Relaxed structures: amorphous Ni50W24Ta14B12

A learned potential made each cell by melting and quenching, and DFT then relaxed it at 0 K.

A cell of the glass, with its volume free (12 B, 50 Ni, 14 Ta and 24 W atoms), relaxed in r2SCAN:
100
Lattice="10.7419 0 0 0 10.7419 0 0 0 10.7419" pbc="T T T"
B 5.251 1.564 0.129
Ta 10.105 1.412 0.213
Ni 2.474 5.609 0.196
Ni 0.199 9.024 0.168
Ta 3.278 3.225 0.515
W 7.371 1.166 0.801
W 8.774 7.465 0.751
Ni 2.866 0.609 0.907
W 0.459 3.97 0.895
B 9.325 5.251 0.924
Ta 4.901 9.937 1.008
Ni 2.506 8.559 1.092
Ta 6.042 3.699 1.171
B 9.436 9.887 1.195
W 5.596 7.249 1.323
B 1.36 1.979 1.416
B 4.226 5.298 1.361
W 0.559 6.762 1.487
Ni 7.533 9.424 1.643
Ni 7.432 5.614 1.705
W 8.567 3.241 1.949
Ni 4.72 1.622 2.012
W 0.936 10.542 2.003
B 3.783 8.327 2.646
Ni 9.321 0.407 2.678
W 2.889 6.248 2.843
Ni 4.237 3.889 2.883
B 0.93 4.893 2.862
Ni 10.015 8.689 2.874
Ni 6.276 0.106 3.046
W 10.702 2.55 3.179
Ni 7.688 7.549 3.241
Ni 3.528 10.425 3.174
Ta 9.339 5.522 3.266
Ta 2.507 2.112 3.44
Ni 1.748 8.578 3.377
Ni 5.533 8.77 3.457
W 5.489 6.129 3.58
Ni 7.754 1.75 3.698
Ni 6.723 3.964 3.701
Ni 0.622 6.605 3.997
Ta 5.239 1.888 4.345
Ni 1.863 4.364 4.486
Ta 8.214 9.78 4.53
W 0.665 0.064 4.591
B 9.567 1.364 4.858
W 8.799 3.596 5.247
W 4.379 4.449 5.221
Ta 3.383 8.869 5.183
Ni 8.862 6.782 5.356
Ni 5.454 10.382 5.412
Ni 3.161 0.747 5.498
Ni 6.906 5.343 5.609
W 6.56 7.919 5.607
Ni 0.527 2.625 5.722
Ni 2.277 6.519 5.686
Ta 0.195 8.283 5.701
B 6.355 3.405 5.8
Ni 10.649 5.119 5.751
W 7.617 1.396 6.145
Ni 4.564 6.663 6.151
Ni 2.834 3.211 6.432
B 1.654 4.806 6.569
W 9.851 0.099 6.812
Ni 1.647 9.89 6.915
Ni 8.735 8.569 6.971
B 4.914 8.697 6.966
Ta 5.088 1.893 7.279
Ni 0.632 6.527 7.529
Ni 7.446 6.521 7.475
W 6.785 9.934 7.462
Ni 4.002 10.401 7.524
Ta 1.852 1.43 7.621
Ni 9.81 2.604 7.626
Ni 7.528 3.585 7.558
Ni 3.037 8.117 7.693
Ta 5.485 4.786 7.78
Ni 9.342 5.08 7.767
W 2.897 5.746 8.277
Ni 5.324 7.218 8.283
Ni 0.078 8.697 8.301
W 0.927 3.923 8.601
W 7.941 1.429 8.757
Ni 3.54 3.375 8.789
Ni 8.856 7.364 8.949
B 4.824 9.231 8.902
Ni 0.224 0.189 9.024
Ni 3.893 1.093 9.493
Ni 6.001 2.902 9.531
Ni 6.044 0.086 9.636
W 2.399 9.847 9.555
Ni 1.65 7.476 9.664
Ta 8.78 9.781 9.661
Ni 7.124 5.647 9.801
W 10.494 5.929 9.843
Ni 1.601 1.912 10.035
W 8.677 3.719 10.01
W 6.617 8.294 10.008
Ni 3.968 7.803 10.085
Ni 4.738 5.372 10.151

A cell of the glass, with its volume free (12 B, 50 Ni, 14 Ta and 24 W atoms), relaxed in r2SCAN:
100
Lattice="10.7522 0 0 0 10.7522 0 0 0 10.7522" pbc="T T T"
Ni 3.511 3.567 0.021
Ta 7.824 7.149 0.022
Ni 6.585 0.656 0.315
Ni 0.328 2.014 0.406
Ni 7.104 4.762 0.383
W 3.579 7.904 0.649
Ni 2.135 5.627 0.876
Ni 5.553 2.835 0.991
Ta 9.199 0.664 1.18
Ni 8.982 3.258 1.165
Ta 9.864 8.736 1.172
W 1.482 10.325 1.281
B 7.369 2.137 1.441
Ni 7.272 9.489 1.357
Ni 0.437 4.042 1.505
Ni 5.828 7.456 1.496
Ni 4.528 10.381 1.453
Ta 4.684 5.218 1.627
W 3.079 1.655 1.67
W 9.513 5.845 1.837
B 7.09 5.917 2.107
W 1.368 7.501 2.194
Ni 2.613 3.917 2.348
Ni 7.878 7.671 2.679
W 7.074 3.833 2.897
B 3.901 7.198 2.937
W 6.228 0.951 3
W 0.66 1.942 3.002
Ni 3.039 9.058 3.045
Ni 0.969 5.446 3.232
Ni 8.734 1.857 3.3
Ni 4.579 2.969 3.315
W 5.52 9.066 3.331
Ni 9.805 3.996 3.532
W 8.622 10.023 3.634
Ni 3.549 0.507 3.774
Ta 0.637 9.94 3.798
W 5.856 6.476 3.989
W 9.965 7.416 4.029
Ni 3.411 5.491 4.073
Ni 8.192 5.714 4.145
Ni 2.381 3.109 4.508
B 6.355 2.613 4.616
Ni 1.715 7.496 4.59
B 6.805 10.091 4.776
Ni 7.52 8.185 4.905
Ni 5.448 4.316 5.129
Ni 3.951 7.774 5.066
Ni 8.251 3.213 5.236
Ni 1.582 1.104 5.408
Ni 1.275 5.085 5.416
W 9.656 0.857 5.496
Ni 0.021 2.992 5.473
Ni 2.486 9.555 5.51
Ni 7.062 1.057 5.635
Ta 4.403 1.885 5.69
B 4.475 6.034 5.906
Ni 10.001 9.09 5.876
W 5.064 9.937 6.027
Ni 7.054 5.576 6.217
Ta 9.521 5.1 6.253
Ni 0.257 6.969 6.3
Ni 3.426 4.253 6.449
Ni 5.859 7.565 6.478
B 0.657 10.435 6.578
Ni 8.624 7.266 6.714
Ni 7.745 9.713 6.809
Ni 2.611 6.499 6.906
B 2.6 2.432 7.044
W 6.633 3.229 7.08
Ta 2.855 0.215 7.491
Ni 0.273 1.525 7.533
B 9.774 10.239 7.52
W 1.168 3.933 7.551
Ni 5.126 5.54 7.738
Ni 8.402 1.077 7.794
W 1.288 8.601 7.76
Ni 9.245 3.263 7.864
B 6.113 9.179 7.93
W 5.903 0.668 8.109
W 4.034 8.233 8.131
W 4.464 2.991 8.415
Ni 0.689 6.083 8.52
Ni 7.078 7.592 8.467
Ni 7.562 5.151 8.631
W 9.691 7.819 8.867
B 10.605 2.632 9.221
Ta 3.159 5.656 9.314
Ta 2.119 1.959 9.479
Ta 8.099 9.931 9.494
Ta 0.117 10.54 9.562
Ta 7.362 2.635 9.731
Ta 9.643 4.842 9.926
Ni 1.214 4.167 10.044
B 5.39 4.349 10.012
Ni 5.45 6.474 10.021
W 2.945 10.001 9.96
Ni 4.48 1.174 10.172
W 5.6 9.179 10.181
W 1.218 7.79 10.285

A cell of the glass, with its volume free (12 B, 50 Ni, 14 Ta and 24 W atoms), relaxed in r2SCAN:
100
Lattice="10.7343 0 0 0 10.7343 0 0 0 10.7343" pbc="T T T"
Ni 3.146 1.101 0.071
Ni 10.115 6.824 0.069
W 4.465 4.325 0.287
Ni 5.712 1.584 0.39
B 7.657 1.766 0.481
W 0.605 1.453 0.593
Ni 6.939 10.248 0.605
Ni 8.31 5.363 0.814
W 3.786 7.489 0.771
Ni 7.755 7.808 0.893
Ni 9.088 0.466 1.053
Ni 10.16 8.928 1.319
W 1.763 9.717 1.296
W 2.275 3.262 1.402
Ni 1.264 7.349 1.646
W 6.598 3.546 1.712
W 9.166 2.97 1.774
W 0.236 4.975 1.811
Ta 4.483 10.543 1.828
W 6.103 6.168 2.093
Ni 4.513 2.258 2.263
W 3.118 5.604 2.353
Ni 5.876 8.63 2.362
Ni 7.1 1.172 2.525
Ni 2.392 1.01 2.57
W 9.341 6.833 2.593
Ni 10.722 0.247 2.679
Ni 3.219 8.245 2.916
W 8.226 9.579 2.91
Ni 0.628 2.571 3.327
B 1.574 4.365 3.502
Ni 5.018 4.502 3.616
B 6.172 10.387 3.613
Ni 7.661 4.723 3.716
Ni 10.562 8.805 3.672
Ni 1.884 9.79 3.889
Ni 3.042 2.93 3.99
W 1.207 6.67 4.045
Ni 4.721 6.912 4.205
W 7.3 7.406 4.221
W 8.983 2.074 4.381
B 7.52 0.391 4.477
Ta 6.038 2.417 4.504
Ta 10.129 4.553 4.47
Ni 4.553 9.685 4.468
Ni 0.45 0.712 4.859
Ni 9.692 7.158 5.086
W 2.904 5.074 5.161
Ta 2.977 0.736 5.252
Ni 2.987 8.181 5.281
B 7.936 3.802 5.564
B 8.401 5.667 5.607
Ni 6.672 9.526 5.61
Ta 9.262 9.766 5.617
Ta 6.015 5.311 5.744
B 5.72 7.733 5.935
Ni 0.808 8.472 5.979
B 1.934 6.735 6.241
Ta 1.078 2.87 6.273
Ni 7.832 1.014 6.441
B 10.017 1.233 6.424
W 3.956 3.074 6.52
Ni 4.011 6.647 6.735
Ni 8.031 7.558 6.685
Ta 5.413 0.786 6.847
Ni 0.813 10.728 7.05
Ni 6.597 3.112 7.088
Ta 10.482 5.95 7.12
W 9.209 3.066 7.371
Ta 4.163 9.053 7.35
Ni 2.269 5.088 7.616
Ni 7.761 5.218 7.564
Ni 6.051 7.142 7.919
Ni 1.945 7.489 8.003
W 10.268 8.564 8.121
Ta 7.318 9.538 8.123
Ni 9.385 0.308 8.214
W 2.865 0.839 8.168
B 1.856 9.418 8.251
B 0.501 4.054 8.359
W 4.935 4.896 8.35
Ni 0.463 1.936 8.612
Ni 7.155 1.402 8.796
W 4.92 2.423 9.069
Ni 3.911 6.974 9.148
W 2.462 3.235 9.241
W 8.28 7.015 9.221
Ni 9.521 4.871 9.28
Ni 5.145 10.707 9.282
Ni 0.798 10.509 9.581
Ta 7.285 3.825 9.755
Ni 9.204 2.144 9.911
Ni 3.158 9.482 9.872
B 8.274 0.332 9.984
Ni 1.12 8.22 10.116
Ta 5.717 8.525 10.146
Ni 9.078 9.306 10.09
Ta 1.798 5.746 10.218
Ni 6.168 6.13 10.322
Ni 0.251 3.647 10.451

A cell of the glass, with its volume free (12 B, 50 Ni, 14 Ta and 24 W atoms), relaxed in r2SCAN:
100
Lattice="10.7412 0 0 0 10.7412 0 0 0 10.7412" pbc="T T T"
Ni 0.682 9.021 0.044
Ni 8.668 2.336 0.141
Ni 8.2 8.849 0.065
Ni 9.746 0.07 0.307
B 6.762 7.445 0.359
W 0.085 6.622 0.588
Ni 1.257 4.387 0.739
Ni 2.938 2.582 0.845
W 7.251 0.513 0.86
Ni 2.61 6.424 1.134
W 4.503 0.68 1.218
Ni 4.925 7.201 1.169
Ta 3.129 9.101 1.191
Ta 0.202 2.277 1.298
W 6.556 5.217 1.261
B 9.966 8.634 1.397
W 9.28 4.633 1.492
B 2.798 4.433 1.944
W 8.422 7.078 2.071
W 5.944 9.307 2.1
W 7.19 2.803 2.339
Ni 1.277 8.009 2.287
Ni 8.491 9.642 2.386
W 0.445 10.314 2.422
Ni 9.079 1.279 2.5
Ni 2.456 0.937 2.568
W 4.541 3.233 2.662
W 0.876 5.531 2.973
Ni 1.788 3.141 3.073
W 4.108 5.734 3.121
Ni 6.129 7.122 3.152
Ni 6.845 0.572 3.445
Ni 3.99 8.272 3.617
Ni 10.106 8.259 3.599
Ni 9.95 3.606 3.668
B 2.305 7.057 3.768
Ni 4.417 0.156 3.941
Ta 7.087 4.933 3.956
Ni 0.074 1.506 4.065
Ni 9.47 5.95 4.227
Ni 1.587 8.784 4.49
Ni 6.15 9.213 4.531
Ni 5.904 2.566 4.6
Ni 7.932 7.715 4.614
Ta 8.98 10.576 4.633
Ni 3.508 2.309 4.806
Ni 2.265 4.544 4.847
Ni 8.258 2.299 4.871
Ta 1.993 0.366 4.952
Ni 4.646 4.502 5.248
B 8.861 4.314 5.274
B 0.032 4.68 5.274
Ni 0.808 6.66 5.336
Ni 3.252 6.655 5.502
W 5.727 6.809 5.576
Ni 1.293 2.66 5.889
Ta 6.267 0.594 5.994
Ta 9.834 8.401 6.089
Ta 4.145 8.999 6.062
Ni 10.417 0.725 6.533
Ta 6.834 4.031 6.627
Ni 3.744 0.655 6.722
Ni 7.036 9.052 6.755
W 9.843 3.282 6.912
W 9.418 5.869 6.944
W 1.527 9.329 6.984
B 8.721 10.315 7.048
Ta 1.563 5.109 7.162
Ni 8.205 1.58 7.297
Ta 3.647 3.06 7.274
Ni 7.208 6.627 7.48
Ni 4.417 5.436 7.55
Ni 2.875 7.304 7.778
B 1.039 2.876 7.881
Ni 1.714 1.018 8.036
Ni 5.236 7.931 8.142
Ni 5.919 1.918 8.218
Ni 5.227 10.324 8.17
Ni 8.706 8.391 8.353
W 0.412 7.388 8.491
B 5.471 3.834 8.659
W 10.509 10.068 8.693
Ta 7.647 10.68 9.042
Ni 10.364 1.822 9.149
W 7.877 3.674 9.088
W 2.978 9.555 9.152
B 6.92 8.091 9.264
Ni 3.827 1.341 9.355
Ta 10.538 4.411 9.435
Ni 2.063 3.108 9.486
Ni 2.058 5.665 9.531
W 5.991 5.817 9.494
B 5.587 0.6 9.933
Ta 8.56 6.396 9.893
Ni 3.874 7.256 9.93
B 1.97 7.606 10.221
Ni 5.552 9.25 10.339
W 1.73 0.593 10.593
W 5.866 2.771 10.735
W 3.979 4.62 10.664

A cell of the glass, with its volume free (12 B, 50 Ni, 14 Ta and 24 W atoms), relaxed in r2SCAN:
100
Lattice="10.7308 0 0 0 10.7308 0 0 0 10.7308" pbc="T T T"
Ni 9.714 8.62 0.049
Ta 0.457 6.587 0.106
W 8.458 6.009 0.278
W 7.088 8.3 0.422
Ni 7.891 1.705 0.492
Ni 6.94 4.102 0.461
Ta 3.147 5.833 0.635
Ta 5.92 0.018 0.665
Ni 0.907 10.058 0.789
Ni 5.736 6.178 0.963
Ni 3.5 10.108 0.972
W 0.818 4.012 1.202
B 4.284 1.901 1.259
Ni 2.504 8.095 1.311
Ni 10.18 1.662 1.354
Ni 4.81 3.946 1.442
Ta 8.904 10.217 1.563
Ta 1.961 1.347 1.663
B 8.977 7.771 1.774
W 8.706 3.605 2.064
Ni 6.263 2.15 2.225
W 5.016 8.376 2.19
Ni 9.845 6.013 2.407
W 0.356 8.313 2.421
Ni 1.718 6.139 2.559
Ni 7.312 7.106 2.647
W 2.841 3.58 2.872
Ni 8.383 1.264 3.042
Ni 6.512 4.849 2.974
Ni 4.278 5.908 2.961
Ni 2.243 9.928 3.094
Ni 0.095 0.07 3.162
Ta 4.343 0.603 3.23
W 6.912 9.643 3.444
B 0.761 4.734 3.55
Ta 0.085 2.545 3.781
B 5.651 3.182 3.8
B 9.747 4.602 3.838
Ni 9.137 8.293 3.86
Ta 3.03 7.852 3.976
Ni 2.239 1.29 4.326
W 7.935 3.252 4.507
Ni 0.225 6.559 4.534
Ni 5.736 7.321 4.484
Ta 8.189 6.067 4.758
Ni 0.588 9.03 4.847
Ni 4.034 2.779 4.932
W 6.236 1.217 4.986
W 2.509 5.125 4.962
W 5.147 4.984 5.14
Ta 9.054 10.648 5.052
W 5.169 9.583 5.59
Ni 2.632 9.954 5.642
B 9.659 2.183 5.704
B 1.624 7.395 5.673
Ni 7.585 8.505 5.733
Ni 0.527 0.763 5.786
W 10.483 4.314 5.967
B 7.142 10.383 6.442
W 2.081 2.857 6.467
W 3.875 7.277 6.46
Ni 3.925 1.008 6.591
W 9.955 7.702 6.605
Ni 7.956 1.742 6.693
Ni 5.793 3.108 6.672
Ni 7.968 4.333 6.663
B 10.701 9.813 6.8
Ni 1.252 5.984 7.017
Ni 7.706 6.606 7.156
Ni 1.665 8.43 7.338
Ni 3.368 4.895 7.403
Ni 5.705 5.568 7.395
Ni 8.756 10.054 7.595
Ta 10.352 2.332 7.861
W 1.59 0.236 8.024
W 6.46 8.676 8.007
W 3.898 9.451 8.059
Ta 5.958 0.72 8.185
Ni 4.048 2.758 8.33
W 9.635 5.497 8.333
B 4.757 7.118 8.498
B 0.634 7.102 8.551
B 2.076 2.373 8.667
Ta 7.207 3.657 8.789
Ni 10.687 9.074 8.758
Ni 8.32 1.534 8.998
Ni 2.747 6.795 8.976
Ni 8.67 7.796 8.962
W 1.42 4.505 9.15
Ni 6.613 6.496 9.407
Ta 4.77 4.805 9.596
W 3.494 0.787 9.78
Ni 2.181 9.039 9.807
Ni 7.79 10.133 9.76
Ni 10.043 0.305 9.942
Ni 0.926 2.038 10.18
Ni 5.508 2.338 10.34
W 9.59 3.68 10.258
Ni 4.572 8.047 10.311
Ni 3.043 3.138 10.698

A cell of the glass, with its volume free (12 B, 50 Ni, 14 Ta and 24 W atoms), relaxed in r2SCAN:
100
Lattice="10.7377 0 0 0 10.7377 0 0 0 10.7377" pbc="T T T"
Ni 1.795 6.345 0.14
B 3.22 7.737 0.183
B 2.169 1.661 0.303
W 2.524 3.94 0.523
Ni 6.294 5.791 0.479
Ni 8.614 6.943 0.634
B 3.088 9.46 0.781
B 3.397 0.452 0.874
W 10.376 4.906 0.857
W 5.593 0.026 1.016
Ni 10.49 8.875 1.139
Ni 1.444 10.666 1.299
Ni 0.584 2.368 1.393
Ni 4.738 8.324 1.445
Ni 7.278 1.915 1.478
W 3.972 5.929 1.537
W 9.578 0.642 1.652
W 5.27 3.531 1.696
Ni 7.809 4.643 1.813
Ni 8.2 9.189 1.889
Ta 1.893 7.946 2.126
W 3.125 2.117 2.326
Ni 9.296 3.033 2.524
Ta 6.847 6.986 2.516
Ta 9.913 6.892 2.734
W 3.441 10.094 2.994
Ni 5.467 1.22 3.175
Ni 3.177 4.54 3.203
Ta 0.714 4.172 3.283
W 6.047 9.367 3.515
Ta 10.718 9.812 3.54
Ni 5.756 5.088 3.552
W 7.883 0.482 3.734
Ni 1.367 1.156 3.693
Ni 7.106 2.96 3.709
Ni 4.095 7.545 3.69
Ni 1.895 6.408 4.087
Ni 9.932 1.676 4.346
Ni 4.712 3.107 4.344
W 8.292 5.105 4.278
B 2.318 8.623 4.312
W 8.446 8.26 4.536
Ni 3.633 1.061 4.739
Ni 10.396 5.934 5.03
Ta 2.291 2.962 5.243
Ni 3.943 5.248 5.307
Ta 5.961 7.047 5.305
Ni 2.006 10.219 5.598
Ni 9.386 10.411 5.605
Ni 10.456 3.573 5.719
Ta 0.442 8.108 5.686
W 5.925 1.448 5.758
Ta 4.528 9.735 5.769
W 6.395 4.248 6.01
Ni 7.012 9.691 6.065
W 3.138 7.566 6.199
W 8.339 1.998 6.35
B 4.332 3.269 6.389
B 8.598 4.199 6.372
W 0.461 1.193 6.499
Ta 1.656 5.434 6.543
W 8.086 6.466 6.743
Ni 9.184 8.653 7.176
Ni 10.062 5.144 7.342
W 3.322 1.366 7.404
B 1.181 3.177 7.35
Ni 4.787 5.626 7.562
Ni 0.755 9.749 7.716
Ni 9.412 0.266 7.947
Ta 5.51 8.06 7.882
Ni 3.146 9.443 7.872
Ni 3.067 3.906 7.968
Ni 0.402 7.28 8.11
W 5.568 2.919 8.246
Ni 10.106 2.712 8.261
Ni 8.032 4.065 8.318
Ni 7.435 9.807 8.384
W 5.384 0.287 8.547
B 7.821 7.768 8.531
Ni 2.773 6.932 8.602
Ni 7.738 1.667 8.803
Ni 6.77 6.014 8.97
Ni 1.67 2.388 9.213
Ta 0.807 4.833 9.218
Ni 9.209 6.264 9.228
Ni 2.646 0.195 9.701
W 9.495 8.889 9.653
Ta 0.061 0.646 9.928
Ni 4.528 4.477 9.92
W 1.445 8.723 9.947
Ni 4.314 9.177 9.916
Ni 4.661 6.801 9.963
B 6.319 1.586 10.305
Ni 4.217 1.997 10.428
Ni 6.726 3.562 10.377
B 8.194 5.03 10.46
Ta 6.715 8.446 10.531
Ni 7.922 0.085 10.617
W 9.095 2.878 10.636
B 10.648 7.068 10.599
